Relaxed surfaces of ZnTaO3 (P-31m)

Miller indices refer to the conventional cell with roughly a = 5.2 Å, c = 6.1 Å. A slab's termination, or an adsorbate's site, needn't be the most stable one. Unless it was free, the lattice is the bulk crystal's, which may come from another functional.

A (0001) slab (24 O, 8 Ta and 8 Zn atoms), relaxed in r2SCAN with the first 14 atoms held:
40
Lattice="5.2226 0 0 0 9.0458 0 0 0 28.0816" pbc="T T F"
Zn 0 0 11.714
Zn 2.611 4.523 11.714
Zn 0 0 14.041
Zn 2.611 4.523 14.041
O 1.868 0 15.112
O 4.289 1.618 15.112
O 1.677 2.905 15.112
O 4.479 4.523 15.112
O 1.677 6.14 15.112
O 4.289 7.428 15.112
Ta 2.611 1.508 16.173
Ta 0 3.015 16.173
Ta 0 6.031 16.173
Ta 2.611 7.538 16.173
Zn 0.041 0 8.18
O 4.612 4.523 8.408
O 1.899 0 8.513
O 4.273 1.583 8.488
O 1.615 2.71 8.454
O 1.615 6.336 8.454
O 4.273 7.463 8.488
Ta 0.029 3.055 9.445
Ta 0.029 5.991 9.445
Ta 2.582 1.549 9.661
Ta 2.582 7.497 9.661
O 3.374 0 10.637
O 3.552 2.954 10.571
O 0.798 4.523 10.551
O 3.552 6.092 10.571
O 0.921 1.616 10.664
O 0.921 7.43 10.664
O 3.226 0 17.229
O 1.013 1.796 17.27
O 3.551 2.954 17.262
O 0.722 4.523 17.293
O 3.551 6.092 17.262
O 1.013 7.249 17.27
Zn 2.577 4.523 17.835
Zn 0.228 0 19.433
Zn 2.471 4.523 20.315

A (10-12) slab (24 O, 8 Ta and 8 Zn atoms), relaxed in r2SCAN with the first 12 atoms held:
40
Lattice="5.2226 0 0 0 11.1922 0 0 0 24.7711" pbc="T T F"
O 0.934 7.754 10.959
O 4.289 3.89 11.149
O 1.677 2.849 11.907
Ta 2.611 4.603 11.942
O 3.355 6.447 11.911
Zn 2.611 0.911 11.994
Ta 0 3.385 12.829
Zn 0 7.077 12.777
O 4.479 1.542 12.86
O 0.934 5.139 12.864
O 3.545 4.098 13.622
O 1.677 0.234 13.812
O 0.509 1.114 7.13
O 4.762 9.008 7.435
Zn 0.299 2.797 7.911
Ta 4.959 10.843 7.969
O 1.637 7.356 8.507
O 3.358 0.158 8.569
Ta 0.029 8.125 9.11
O 4.31 6.431 9.219
Zn 0.04 4.606 9.381
O 0.692 10.119 9.434
O 3.548 8.741 10.091
O 1.871 5.164 10.206
Ta 2.58 7.076 10.206
Zn 2.555 10.621 10.252
Zn 0.056 8.559 14.519
Ta 0.031 0.912 14.565
O 0.74 2.824 14.565
O 4.286 10.439 14.68
O 1.92 9.061 15.337
Zn 2.572 3.382 15.39
O 3.524 1.557 15.552
Ta 2.582 11.055 15.661
O 4.476 7.83 16.202
O 0.974 0.632 16.264
Ta 2.875 8.337 16.803
Zn 2.312 5.191 16.86
O 3.072 10.173 17.336
O 2.102 6.874 17.641
